Relaxed point defects in NaGa3Ag2Mg2S8 (P2)

Each is one defect in a periodic cell, named by the atoms that it adds and removes. Nearby atoms may have rearranged, and its site needn't be the most stable one. Unless it was free, the lattice is the bulk crystal's, which may come from another functional.

One interstitial Mg atom (Ag8Ga12Mg9Na4S32, charge +2), loosely relaxed in r2SCAN:
65
Lattice="11.6528 0 -0.0227 5.8264 10.6624 -0.0113 5.7628 0 11.4496" pbc="T T T"
Ga 8.719 2.695 -0.005
Ga 5.825 5.306 -0.009
Ga 11.653 5.322 -0.019
Ag 14.657 7.991 0.045
Na 11.649 10.643 -0.021
S 10.165 4.027 1.218
S 4.351 4.019 1.263
S 7.511 1.427 1.411
S 7.121 6.528 1.398
S 12.948 6.552 1.37
S 1.693 1.508 1.463
S 10.044 9.331 1.577
S 15.969 9.434 1.628
Ga 2.883 0.03 2.678
Ga 8.712 0.028 2.814
Ag 5.862 2.677 2.821
Ag 11.634 2.693 2.839
Mg 8.698 5.268 2.83
Mg 14.554 5.367 2.803
Mg 11.639 8.032 2.812
Mg 17.434 7.986 2.818
S 13.197 9.375 4.015
S 7.383 9.408 4.077
S 9.858 1.534 4.166
S 10.348 6.492 4.243
S 4.074 1.407 4.299
S 16.14 6.551 4.3
S 13.106 4.055 4.429
S 7.239 4.022 4.489
Na 11.37 0.052 5.648
Ga 8.715 2.703 5.713
Ga 14.538 2.83 5.701
Ga 11.635 5.332 5.715
Ga 17.433 5.329 5.695
Ag 8.735 7.66 5.743
Ag 14.55 8.055 5.694
Mg 8.709 10.487 5.706
Na 6.041 0.065 5.771
S 10.174 4.029 6.945
S 15.957 4.059 6.983
S 13.335 1.403 7.113
S 12.928 6.565 7.096
S 18.717 6.498 7.16
S 7.566 1.531 7.253
S 10.032 9.421 7.354
S 15.868 9.371 7.389
Ga 8.704 0.028 8.612
Ag 5.8 2.697 8.576
Ag 11.57 2.674 8.596
Mg 8.703 5.264 8.599
Mg 14.5 5.372 8.599
Mg 11.632 7.987 8.586
Mg 17.428 8.035 8.596
Ga 14.523 0.045 8.746
S 19.022 9.341 9.827
S 13.095 9.437 9.775
S 9.911 1.431 10.006
S 15.724 1.522 9.951
S 10.292 6.52 10.022
S 16.121 6.542 10.029
S 13.059 4.019 10.168
S 18.9 4.021 10.195
Ag 14.436 7.993 11.347
Na 17.407 0.095 11.424
Ga 8.704 2.69 11.43

One interstitial Ga atom (Ag8Ga13Mg8Na4S32, charge +3), relaxed in r2SCAN:
65
Lattice="11.6528 0 -0.0227 5.8264 10.6624 -0.0113 5.7628 0 11.4496" pbc="T T T"
Ga 2.905 2.739 0.001
Ga 8.735 2.715 0
Ga 5.817 5.388 0.007
Ga 11.641 5.389 -0.009
Na 5.742 0.114 0.276
S 4.328 4.083 1.243
S 10.166 4.081 1.219
S 1.62 1.492 1.403
S 7.153 6.599 1.397
S 12.906 6.656 1.385
S 15.968 9.505 1.511
S 7.617 1.562 1.596
S 9.877 9.384 1.817
Mg 17.418 8.067 2.686
Ga 8.791 0.016 2.819
Ag 5.75 2.711 2.843
Ag 11.644 2.768 2.782
Mg 8.72 5.349 2.832
Mg 14.477 5.361 2.762
Ga 2.822 0.237 2.869
Mg 11.622 8.117 2.899
S 13.215 9.509 4.084
S 16.215 6.432 4.221
S 18.727 9.712 4.214
S 4.042 1.528 4.282
S 10.279 6.603 4.307
S 10.105 1.473 4.377
S 13.039 4.128 4.425
S 7.323 3.984 4.478
Ag 14.419 7.84 5.455
Ga 14.44 2.779 5.635
Ag 8.828 8.22 5.587
Ga 11.592 0.346 5.732
Ga 11.599 5.418 5.726
Na 17.459 8.093 5.71
Na 5.774 0.124 5.767
Ga 8.782 2.779 5.801
Ga 5.799 5.143 5.768
S 13.119 1.461 7.05
S 15.879 3.988 6.976
S 10.175 4.127 7.021
S 12.936 6.615 7.11
S 7.528 1.543 7.187
S 18.686 6.463 7.19
S 16.138 9.7 7.181
S 9.964 9.477 7.386
Mg 11.606 8.118 8.533
Ga 14.41 0.017 8.64
Ga 8.764 0.231 8.569
Ag 17.464 2.71 8.603
Ag 11.62 2.765 8.642
Mg 14.474 5.354 8.606
Mg 8.725 5.371 8.67
Mg 17.45 8.07 8.727
S 13.342 9.397 9.609
S 15.605 1.553 9.857
S 18.87 9.526 9.926
S 9.948 1.513 10.033
S 10.324 6.642 10.042
S 16.065 6.584 10.036
S 13.05 4.075 10.233
S 18.888 4.083 10.2
Na 5.8 0.069 11.193
Ag 14.512 8.105 11.429
Ag 20.326 8.057 11.41

One interstitial Ga atom (Ag8Ga13Mg8Na4S32, charge +1), loosely relaxed in r2SCAN:
65
Lattice="11.6528 0 -0.0227 5.8264 10.6624 -0.0113 5.7628 0 11.4496" pbc="T T T"
Ga 8.703 2.654 -0.005
Ga 5.804 5.297 0.006
Ga 11.627 5.29 -0.014
Ag 8.682 8.02 0.017
Ag 14.638 7.983 0.05
S 10.139 3.998 1.222
S 4.328 4.009 1.252
S 1.707 1.427 1.442
S 7.44 1.383 1.359
S 7.084 6.526 1.424
S 12.957 6.502 1.366
S 15.93 9.425 1.647
S 10.052 9.344 1.667
Ga 8.647 0.023 2.801
Ga 2.921 0.065 2.842
Ag 5.854 2.653 2.821
Ag 11.7 2.678 2.785
Mg 8.67 5.247 2.822
Mg 14.53 5.286 2.845
Mg 11.684 8.016 2.808
Mg 17.421 8.011 2.868
S 9.75 1.648 4.044
S 13.192 9.37 4.064
S 7.326 9.462 4.092
S 4.113 1.458 4.243
S 10.415 6.39 4.178
S 16.101 6.53 4.313
S 13.108 3.961 4.478
S 7.199 4.053 4.482
Ag 9.155 8.08 5.379
Na 11.362 0.398 5.569
Na 5.805 0.031 5.695
Ga 14.56 2.644 5.716
Ga 8.64 2.709 5.693
Ga 11.645 5.254 5.724
Ga 17.383 5.307 5.724
Ag 14.562 8.056 5.757
Ga 18.921 9.235 6.726
S 10.127 3.996 6.947
S 15.932 4.003 6.982
S 12.915 6.522 7.1
S 13.358 1.388 7.184
S 7.477 1.452 7.156
S 18.687 6.452 7.18
S 15.915 9.461 7.343
S 10.065 9.402 7.381
Ag 11.628 2.622 8.544
Ga 8.66 0.038 8.566
Ag 5.808 2.673 8.564
Mg 8.687 5.252 8.609
Mg 14.475 5.291 8.586
Mg 11.612 7.978 8.579
Ga 14.571 0.049 8.718
Mg 17.346 7.99 8.658
S 19.028 9.33 9.836
S 13.156 9.365 9.758
S 9.863 1.472 9.939
S 15.758 1.485 9.995
S 10.285 6.504 10.025
S 16.049 6.51 10.063
S 13.038 4 10.196
S 18.874 4.003 10.195
Ga 8.677 2.666 11.44
Na 11.611 10.648 11.432
Na 17.308 10.62 11.369

One interstitial Ga atom (Ag8Ga13Mg8Na4S32, charge +2, atomic moments summing to 0.7 μB), loosely relaxed in r2SCAN:
65
Lattice="11.6528 0 -0.0227 5.8264 10.6624 -0.0113 5.7628 0 11.4496" pbc="T T T"
Ga 2.932 2.638 0
Ga 8.695 2.661 0.006
Ga 5.792 5.308 0.012
Ga 11.633 5.273 -0.002
Ag 8.64 8.031 0.003
Ag 14.598 8.023 0.01
S 10.14 3.997 1.23
S 7.407 1.362 1.32
S 4.326 4.002 1.253
S 7.069 6.538 1.434
S 12.949 6.523 1.359
S 1.715 1.386 1.456
S 15.926 9.445 1.609
S 9.974 9.275 1.742
Ga 8.639 0.036 2.774
Ag 5.876 2.663 2.818
Ag 11.726 2.671 2.767
Mg 8.668 5.255 2.824
Mg 14.509 5.275 2.83
Mg 11.68 8.004 2.847
Ga 2.913 0.057 2.913
Mg 17.384 8.023 2.871
S 9.705 1.712 3.986
S 13.204 9.385 4.059
S 10.399 6.396 4.217
S 18.918 9.463 4.192
S 4.134 1.45 4.264
S 16.068 6.532 4.298
S 13.101 3.942 4.489
S 7.184 4.075 4.497
Ag 8.971 7.936 5.443
Na 11.36 0.518 5.49
Na 5.819 0.006 5.723
Ga 14.579 2.648 5.712
Ga 8.644 2.733 5.687
Ga 11.645 5.247 5.739
Ga 17.351 5.328 5.702
Ag 14.578 8.086 5.749
Ga 18.931 9.326 6.815
S 10.123 4.003 6.975
S 15.939 4.005 7.003
S 7.535 1.425 7.147
S 12.931 6.534 7.081
S 18.679 6.561 7.132
S 13.366 1.339 7.191
S 16.068 9.467 7.265
S 9.991 9.382 7.363
Ga 8.773 0.061 8.536
Ag 11.642 2.615 8.546
Ag 5.873 2.676 8.532
Mg 11.611 7.972 8.546
Mg 8.684 5.3 8.618
Mg 14.448 5.287 8.593
Mg 17.276 7.921 8.686
Ga 14.643 0.109 8.756
S 13.238 9.344 9.644
S 19.011 9.333 9.703
S 9.928 1.436 9.976
S 15.813 1.514 10.023
S 10.288 6.536 10.027
S 16.018 6.478 10.09
S 13.028 4 10.2
S 18.896 3.999 10.198
Na 17.286 10.486 11.424
Na 11.686 10.585 11.384

S in place of one Na atom (Ag8Ga12Mg8Na3S33, charge +1), loosely relaxed in r2SCAN:
64
Lattice="11.6528 0 -0.0227 5.8264 10.6624 -0.0113 5.7628 0 11.4496" pbc="T T T"
Na 5.839 0.035 -0.003
Ga 11.639 5.3 -0.005
Ag 14.568 8.103 0
Ag 8.87 7.719 0.143
S 6.53 10.482 0.101
S 4.268 4.005 1.235
S 10.187 3.987 1.233
S 1.771 1.213 1.294
S 7.053 6.498 1.416
S 12.952 6.546 1.36
S 7.487 1.501 1.463
S 10.113 9.329 1.612
S 15.867 9.537 1.598
Ag 11.706 2.552 2.752
Mg 8.72 5.306 2.837
Mg 14.508 5.335 2.845
Mg 17.397 8.098 2.751
Ga 8.66 0.081 2.867
Ag 5.813 2.705 2.856
Mg 11.674 8.011 2.862
Ga 8.78 10.49 2.946
S 4.001 1.499 4.128
S 7.332 9.314 4.116
S 13.126 9.46 4.084
S 9.914 1.483 4.25
S 16.116 6.57 4.248
S 10.312 6.545 4.294
S 13.035 4.01 4.425
S 7.253 4.053 4.464
Ag 14.468 8.005 5.623
Na 5.725 0.163 5.69
Ga 8.708 2.723 5.697
Ga 14.467 2.65 5.662
Ga 11.594 5.347 5.723
Ga 17.408 5.351 5.666
Na 17.329 10.591 5.728
Ag 8.779 8.02 5.807
S 15.918 4.009 6.873
S 10.113 4.067 6.971
S 13.296 1.383 7.106
S 18.683 6.576 7.089
S 7.46 1.544 7.189
S 12.896 6.566 7.158
S 15.703 9.325 7.418
S 10.123 9.44 7.402
Ga 8.745 0.229 8.517
Ag 11.698 2.724 8.47
Mg 14.49 5.251 8.536
Mg 8.661 5.397 8.55
Ga 14.51 0.039 8.584
Ag 17.307 2.669 8.569
Mg 17.382 8.043 8.576
Mg 11.609 8.083 8.674
S 18.95 9.39 9.749
S 9.974 1.532 9.933
S 15.69 1.416 9.973
S 16.114 6.46 9.976
S 13.395 9.5 9.995
S 18.858 4.036 10.123
S 10.269 6.563 10.053
S 13.056 4.018 10.198
Ga 8.689 2.75 11.303
Ga 14.503 2.636 11.419
Ga 11.553 5.289 11.422

S in place of one Na atom (Ag8Ga12Mg8Na3S33, charge +3), loosely relaxed in r2SCAN:
64
Lattice="11.6528 0 -0.0227 5.8264 10.6624 -0.0113 5.7628 0 11.4496" pbc="T T T"
Na 5.828 0.06 -0.01
S 11.688 0.062 0.001
Ga 2.856 2.724 0.016
Ga 11.653 5.303 -0.017
Ag 8.803 7.905 0.157
S 10.214 3.998 1.245
S 16.248 9.56 1.219
S 4.321 3.976 1.279
S 13.011 6.535 1.323
S 7.559 1.526 1.392
S 7.121 6.434 1.374
S 1.711 1.418 1.561
S 10.091 9.427 1.645
Mg 11.689 8.011 2.746
Ga 8.793 0.294 2.792
Mg 5.944 7.967 2.82
Ag 5.826 2.646 2.887
Ag 11.73 2.705 2.89
Mg 8.766 5.297 2.865
Mg 14.55 5.334 2.858
Ga 8.75 10.61 2.982
S 13.566 9.257 3.711
S 7.29 9.4 4.142
S 4.116 1.428 4.274
S 10.018 1.468 4.291
S 10.359 6.588 4.273
S 16.165 6.594 4.253
S 7.275 4.037 4.466
S 13.113 4.069 4.492
Na 11.806 10.467 5.458
Ga 14.516 2.644 5.698
Ga 8.712 2.721 5.7
Ga 17.436 5.349 5.684
Ga 11.6 5.361 5.725
Ag 14.528 7.997 5.689
Ag 8.742 8.022 5.751
Na 17.218 10.433 5.892
S 15.921 4.058 6.913
S 10.119 4.041 6.964
S 7.415 1.442 7.099
S 13.251 1.389 7.095
S 12.871 6.617 7.147
S 18.691 6.587 7.117
S 10.141 9.463 7.304
S 15.497 9.218 7.68
Ga 14.485 0.004 8.451
Ag 11.621 2.651 8.512
Ag 17.381 2.694 8.463
Mg 14.491 5.345 8.535
Ga 8.677 0.299 8.577
Mg 8.609 5.285 8.552
Mg 11.434 7.977 8.616
Mg 17.396 8.012 8.664
S 15.682 1.477 9.833
S 18.985 9.436 9.759
S 9.866 1.52 10.015
S 10.241 6.434 10.037
S 13.065 3.996 10.14
S 16.068 6.517 10.065
S 18.831 3.976 10.16
S 12.817 9.542 10.272
Ag 20.325 7.99 11.298
Ga 14.553 2.737 11.378
Ga 11.567 5.224 11.426

S in place of one Na atom (Ag8Ga12Mg8Na3S33, charge -1), loosely relaxed in r2SCAN:
64
Lattice="11.6528 0 -0.0227 5.8264 10.6624 -0.0113 5.7628 0 11.4496" pbc="T T T"
Ga 8.752 2.644 -0.014
Ga 2.849 2.671 0.044
Ga 11.643 5.289 0.006
Ag 8.979 7.772 0.319
S 4.281 4.028 1.282
S 10.165 4.013 1.252
S 1.621 1.396 1.402
S 7.116 6.402 1.403
S 12.91 6.545 1.412
S 7.462 1.548 1.493
S 15.756 9.557 1.501
S 10.156 9.498 1.637
Mg 5.927 8.314 2.351
Ga 2.865 0.091 2.822
Ga 8.64 0.067 2.858
Ag 11.695 2.649 2.857
Ag 5.756 2.715 2.908
Mg 8.723 5.269 2.883
Mg 14.56 5.407 2.876
Mg 11.633 8.078 2.869
S 7.37 9.362 3.962
S 13.16 9.425 4.124
S 9.885 1.495 4.237
S 16.208 6.677 4.189
S 4.051 1.482 4.273
S 10.298 6.564 4.294
S 7.246 4.049 4.502
S 13.089 4.094 4.493
Na 11.653 0.026 5.607
Ga 17.402 5.427 5.64
Ga 8.686 2.688 5.719
Ga 14.507 2.713 5.719
Ga 11.6 5.393 5.747
Ag 14.533 7.962 5.72
Ag 8.705 8.085 5.724
Na 5.766 0.074 5.77
S 10.112 4.049 6.946
S 15.926 4.112 6.923
S 18.717 6.57 7.102
S 13.328 1.441 7.167
S 7.469 1.526 7.239
S 12.809 6.629 7.201
S 15.902 9.454 7.298
S 10.058 9.406 7.41
Ag 11.644 2.711 8.51
Ga 14.54 0.055 8.632
Ga 8.784 0.153 8.553
Ag 17.277 2.684 8.583
Mg 8.6 5.245 8.558
Mg 14.457 5.38 8.563
Mg 17.408 8.07 8.556
Mg 11.459 8.143 8.897
S 13.638 9.086 9.675
S 18.952 9.406 9.776
S 9.903 1.579 9.97
S 10.177 6.389 10.038
S 16.148 6.5 10.003
S 15.747 1.391 10.058
S 13.08 4.015 10.181
S 18.84 3.997 10.195
S 11.992 9.43 10.946
Na 11.607 0.124 11.397
Ga 11.545 5.239 11.425
Ag 20.304 7.979 11.409

S in place of one Na atom (Ag8Ga12Mg8Na3S33, charge +2, atomic moments summing to 0.7 μB), relaxed in r2SCAN:
64
Lattice="11.6528 0 -0.0227 5.8264 10.6624 -0.0113 5.7628 0 11.4496" pbc="T T T"
Na 5.851 0.033 -0.007
Ga 11.635 5.303 -0.01
Ag 14.549 8.088 0.001
Ag 8.825 7.786 0.14
S 10.197 3.988 1.243
S 1.765 1.25 1.307
S 4.291 4.011 1.257
S 7.526 1.484 1.446
S 7.074 6.486 1.418
S 12.965 6.548 1.352
S 10.102 9.354 1.62
S 15.913 9.448 1.568
Ga 8.749 0.134 2.837
Ag 11.734 2.579 2.765
Ag 5.835 2.671 2.848
Mg 11.673 8.007 2.84
Mg 17.443 8.02 2.809
Mg 8.732 5.297 2.854
Mg 14.507 5.324 2.858
Ga 8.774 10.457 2.998
S 13.244 9.417 3.986
S 3.993 1.492 4.117
S 7.311 9.314 4.159
S 9.973 1.473 4.261
S 10.317 6.561 4.295
S 16.106 6.557 4.274
S 13.039 4.014 4.442
S 7.257 4.028 4.465
Na 5.78 0.104 5.605
Ag 14.461 7.993 5.639
Ga 14.465 2.635 5.67
Ga 8.719 2.71 5.695
Ga 11.589 5.348 5.724
Ga 17.413 5.323 5.675
Ag 8.778 8.006 5.828
Na 17.277 10.528 5.802
S 15.913 3.997 6.88
S 10.113 4.055 6.968
S 13.269 1.367 7.094
S 18.678 6.566 7.094
S 7.464 1.497 7.164
S 12.887 6.568 7.162
S 10.142 9.463 7.374
S 15.629 9.272 7.504
Ga 14.491 0.02 8.543
Ag 11.698 2.722 8.468
Ag 17.345 2.66 8.527
Mg 14.491 5.256 8.535
Mg 8.656 5.377 8.548
Ga 8.745 0.248 8.552
Mg 17.377 8.014 8.596
Mg 11.566 8.058 8.656
S 18.958 9.376 9.741
S 9.978 1.541 9.95
S 15.645 1.461 9.91
S 16.082 6.48 10.009
S 18.851 4.026 10.128
S 10.259 6.552 10.058
S 13.276 9.595 10.101
S 13.049 4.02 10.195
Ga 8.711 2.781 11.319
S 6.351 0.189 11.364
Ga 14.505 2.673 11.416
Ga 11.557 5.29 11.425

S in place of one Ag atom (Ag7Ga12Mg8Na4S33, charge +3), loosely relaxed in r2SCAN:
64
Lattice="11.6528 0 -0.0227 5.8264 10.6624 -0.0113 5.7628 0 11.4496" pbc="T T T"
Ga 11.622 5.294 -0.001
Na 5.959 10.652 0.042
S 4.346 4.065 1.228
S 7.391 1.48 1.331
S 10.135 4.039 1.263
S 15.594 9.291 1.328
S 7.134 6.567 1.352
S 1.719 1.518 1.477
S 12.834 6.456 1.548
S 10.058 9.403 1.672
Ga 2.861 0.063 2.849
Ag 11.634 2.682 2.819
Mg 5.765 7.894 2.822
Ga 8.4 0.242 2.913
Ag 5.723 2.664 2.864
Mg 14.53 5.217 2.903
Mg 8.695 5.352 2.867
Mg 11.564 8.054 2.914
S 18.806 9.481 3.912
S 9.863 1.452 4.136
S 13.304 9.287 4.062
S 4.087 1.405 4.299
S 16.109 6.518 4.309
S 10.282 6.557 4.35
S 7.247 4.006 4.442
S 13.074 3.955 4.503
Ag 8.548 8.093 5.518
Na 11.617 0.169 5.708
Ga 8.679 2.661 5.68
Ga 14.56 2.668 5.738
Ga 5.794 5.295 5.722
Ga 11.619 5.311 5.715
Na 11.602 10.551 5.709
Ag 14.729 8.084 5.87
S 10.15 3.966 6.922
S 15.988 4.018 6.978
S 7.496 1.387 7.123
S 18.791 6.534 7.071
S 12.959 6.567 7.056
S 13.38 1.446 7.274
S 9.913 9.268 7.369
S 16.081 9.479 7.478
Ga 14.835 0.245 8.511
Mg 8.699 5.232 8.518
Mg 14.53 5.357 8.55
Mg 11.678 8.043 8.504
Ga 8.723 0.06 8.584
Ag 5.89 2.683 8.551
Ag 11.621 2.69 8.58
Mg 17.474 7.898 8.588
S 13.18 9.402 9.745
S 9.869 1.529 9.943
S 10.402 6.461 9.887
S 15.861 1.5 10.066
S 16.119 6.552 10.059
S 19.294 9.317 10.059
S 13.097 4.042 10.162
S 18.894 4.068 10.195
Ga 8.68 2.713 11.441
Ga 14.506 2.739 11.429
Ga 11.623 5.301 11.434
Ag 14.525 8.078 11.421
S 20.316 8.189 11.414
Na 17.258 10.658 11.367

S in place of one Ag atom (Ag7Ga12Mg8Na4S33, charge +1), loosely relaxed in r2SCAN:
64
Lattice="11.6528 0 -0.0227 5.8264 10.6624 -0.0113 5.7628 0 11.4496" pbc="T T T"
Ga 11.678 5.269 0.016
Na 5.672 0.1 0.134
S 14.025 8.61 0.265
S 4.379 3.994 1.197
S 10.153 4.013 1.233
S 7.119 6.505 1.345
S 15.622 9.439 1.349
S 1.708 1.455 1.441
S 7.463 1.536 1.433
S 12.891 6.333 1.593
S 10.041 9.312 1.696
Mg 5.711 7.911 2.716
Ga 2.847 0.004 2.841
Ag 11.652 2.655 2.808
Mg 8.726 5.339 2.849
Ga 8.569 0.146 2.865
Ag 5.754 2.691 2.926
Mg 14.591 5.147 2.881
Mg 11.647 7.994 2.89
S 7.139 9.422 3.914
S 13.247 9.354 4.071
S 9.908 1.451 4.183
S 4.058 1.401 4.263
S 16.137 6.506 4.267
S 10.284 6.553 4.353
S 13.09 3.948 4.491
S 7.28 4.036 4.479
Ag 8.551 8.112 5.579
Na 11.641 0.12 5.707
Ga 8.717 2.666 5.695
Ga 14.557 2.656 5.731
Ga 5.819 5.341 5.736
Ga 11.631 5.313 5.703
Na 11.614 10.635 5.699
Ag 14.678 8.077 5.77
S 10.162 3.989 6.941
S 15.997 4.031 6.95
S 7.526 1.4 7.138
S 12.974 6.543 7.059
S 18.783 6.555 7.127
S 13.384 1.431 7.232
S 10.006 9.311 7.329
S 16.04 9.415 7.412
Ga 14.728 0.119 8.545
Ag 5.876 2.683 8.529
Mg 11.629 7.972 8.526
Ga 8.737 0.011 8.559
Ag 11.63 2.657 8.571
Mg 8.751 5.292 8.576
Mg 14.568 5.367 8.558
Mg 17.531 8.014 8.651
S 13.2 9.339 9.712
S 9.889 1.465 9.941
S 19.031 9.658 9.916
S 15.839 1.49 9.998
S 10.342 6.507 9.977
S 13.127 4.021 10.135
S 16.189 6.545 10.063
S 18.917 4.03 10.179
Ga 8.687 2.671 11.421
Ga 14.516 2.689 11.41
Ga 11.602 5.289 11.357
Ag 14.512 8.009 11.412
Na 11.704 10.64 11.382

S in place of one Ag atom (Ag7Ga12Mg8Na4S33, charge +2, atomic moments summing to 0.7 μB), loosely relaxed in r2SCAN:
64
Lattice="11.6528 0 -0.0227 5.8264 10.6624 -0.0113 5.7628 0 11.4496" pbc="T T T"
Na 5.599 0.069 0.03
Ga 11.633 5.278 0.019
S 14.496 8.44 -0.009
S 4.359 4.036 1.223
S 10.128 4.017 1.26
S 7.112 6.55 1.346
S 15.684 9.492 1.336
S 7.396 1.492 1.372
S 1.733 1.505 1.489
S 12.857 6.395 1.552
S 10.044 9.345 1.706
Ag 11.625 2.662 2.826
Mg 5.741 7.93 2.776
Ga 2.862 0.035 2.87
Ga 8.469 0.163 2.864
Ag 5.736 2.675 2.896
Mg 14.54 5.195 2.89
Mg 8.695 5.35 2.856
Mg 11.596 7.991 2.911
S 18.802 9.462 3.927
S 9.861 1.433 4.144
S 13.269 9.296 4.062
S 4.085 1.398 4.3
S 16.118 6.525 4.28
S 10.267 6.543 4.363
S 13.081 3.941 4.499
S 7.251 4.027 4.459
Ag 8.543 8.102 5.564
Na 11.619 0.173 5.708
Ga 8.684 2.652 5.668
Ga 14.562 2.659 5.742
Ga 5.798 5.33 5.725
Ga 11.619 5.298 5.71
Na 11.601 10.561 5.707
Ag 14.72 8.093 5.836
S 10.151 3.948 6.919
S 15.99 4.033 6.963
S 12.97 6.547 7.048
S 7.499 1.384 7.116
S 18.783 6.537 7.111
S 13.388 1.43 7.26
S 9.956 9.279 7.366
S 16.083 9.46 7.458
Ga 14.779 0.175 8.547
Ag 5.883 2.688 8.525
Mg 8.706 5.213 8.535
Mg 11.649 7.985 8.512
Ga 8.723 0.038 8.56
Ag 11.636 2.671 8.573
Mg 14.539 5.353 8.558
Mg 17.499 7.942 8.634
S 13.198 9.35 9.709
S 9.855 1.522 9.924
S 10.38 6.417 9.891
S 15.857 1.507 10.028
S 19.182 9.538 10.044
S 16.14 6.544 10.065
S 13.113 4.02 10.16
S 18.885 4.04 10.197
Na 5.958 0.044 11.407
Ga 8.68 2.708 11.441
Ga 14.507 2.697 11.429
Ga 11.612 5.284 11.404
Ag 14.519 8.052 11.423

S in place of one Mg atom (Ag8Ga12Mg7Na4S33, charge +2), loosely relaxed in r2SCAN:
64
Lattice="11.6528 0 -0.0227 5.8264 10.6624 -0.0113 5.7628 0 11.4496" pbc="T T T"
Ga 2.947 2.655 -0.007
Ag 8.842 7.984 0.05
S 4.335 4.042 1.235
S 13.075 6.543 1.239
S 10.202 4.025 1.253
S 7.491 1.523 1.395
S 7.127 6.56 1.4
S 1.762 1.359 1.467
S 15.844 9.324 1.586
S 10.252 9.358 1.78
Ga 8.8 0.172 2.631
Ag 11.645 2.567 2.836
Ag 5.82 2.744 2.838
Mg 8.7 5.302 2.839
Mg 17.473 8.05 2.834
S 11.667 8.241 2.829
Mg 14.549 5.316 2.851
Ga 2.851 0.145 3.064
S 13.067 9.324 3.864
S 7.444 9.321 4.104
S 9.859 1.378 4.241
S 4.148 1.527 4.292
S 16.148 6.554 4.276
S 13.065 4.017 4.436
S 10.178 6.499 4.431
S 7.263 4.03 4.481
Na 11.647 0.012 5.704
Ga 8.668 2.66 5.724
Ga 14.52 2.727 5.729
Ga 11.585 5.283 5.73
Ga 17.438 5.332 5.706
Ag 14.486 7.933 5.689
Na 11.598 10.66 5.716
Ag 8.758 7.983 5.92
S 10.121 3.966 6.97
S 15.956 4.056 6.957
S 12.883 6.54 7.104
S 18.709 6.529 7.142
S 7.464 1.419 7.179
S 13.322 1.469 7.153
S 15.803 9.385 7.259
S 10.101 9.432 7.428
Mg 17.379 8.066 8.517
Ga 8.682 0.009 8.582
Ga 14.523 0.077 8.561
Ag 5.793 2.67 8.562
Ag 11.631 2.651 8.586
Mg 8.681 5.298 8.579
Mg 14.504 5.346 8.561
Mg 11.648 8.051 8.622
S 18.934 9.446 9.702
S 13.235 9.361 9.877
S 9.894 1.444 9.953
S 15.727 1.485 9.961
S 10.311 6.52 9.994
S 16.127 6.543 10.019
S 18.896 3.98 10.193
S 13.073 4.055 10.183
Ag 20.321 8.034 11.21
Na 11.605 0.05 11.386
Na 17.39 0.012 11.417
Ga 14.53 2.736 11.391
Ga 11.592 5.336 11.435
Ga 17.416 5.302 11.404

S in place of one Mg atom (Ag8Ga12Mg7Na4S33, charge -2), loosely relaxed in r2SCAN:
64
Lattice="11.6528 0 -0.0227 5.8264 10.6624 -0.0113 5.7628 0 11.4496" pbc="T T T"
Na 0.062 0.007 0.04
Ga 5.873 5.238 0.001
Ag 8.829 8.056 0.039
Ga 3.017 2.699 0.078
Na 11.637 10.601 0.113
S 12.763 6.979 0.775
S 4.412 4.054 1.226
S 10.198 4.076 1.174
S 7.56 1.476 1.443
S 7.159 6.518 1.391
S 1.784 1.394 1.468
S 15.955 9.387 1.646
S 10.136 9.266 1.811
S 13.194 5.803 2.492
Ga 8.737 0.027 2.845
Ag 5.791 2.683 2.846
Ag 11.762 2.712 2.756
Mg 8.729 5.296 2.871
Mg 17.423 7.92 2.896
Ga 8.743 10.627 2.911
Mg 11.778 7.78 2.978
S 7.297 9.386 4.1
S 13.196 9.434 4.067
S 9.938 1.52 4.174
S 4.09 1.447 4.274
S 16.21 6.427 4.33
S 10.214 6.503 4.425
S 7.295 3.996 4.512
S 13.01 3.927 4.599
Ag 14.691 8.005 5.563
Na 5.791 0.05 5.721
Na 11.63 0.162 5.693
Ga 8.727 2.646 5.718
Ga 14.534 2.694 5.714
Ga 11.581 5.241 5.749
Ga 5.835 5.358 5.762
Ag 8.642 8.061 5.774
S 10.107 3.967 7.045
S 16.017 3.976 6.977
S 12.909 6.567 7.044
S 7.525 1.416 7.197
S 13.373 1.444 7.223
S 18.787 6.514 7.213
S 15.907 9.434 7.297
S 10.082 9.391 7.387
Mg 14.454 5.267 8.417
Mg 17.423 8.061 8.53
Ga 8.736 0.013 8.595
Ga 14.543 0.029 8.585
Ag 5.833 2.635 8.611
Ag 11.614 2.591 8.609
Mg 11.666 8.023 8.552
Mg 8.7 5.271 8.652
S 15.965 6.549 9.824
S 13.199 9.373 9.799
S 18.964 9.438 9.772
S 9.919 1.4 10.024
S 15.772 1.415 9.991
S 10.399 6.482 9.969
S 13.126 4 10.148
S 18.917 3.992 10.221
Ga 17.309 5.376 11.223
Ag 20.622 8.147 11.221
Ga 14.546 2.676 11.413
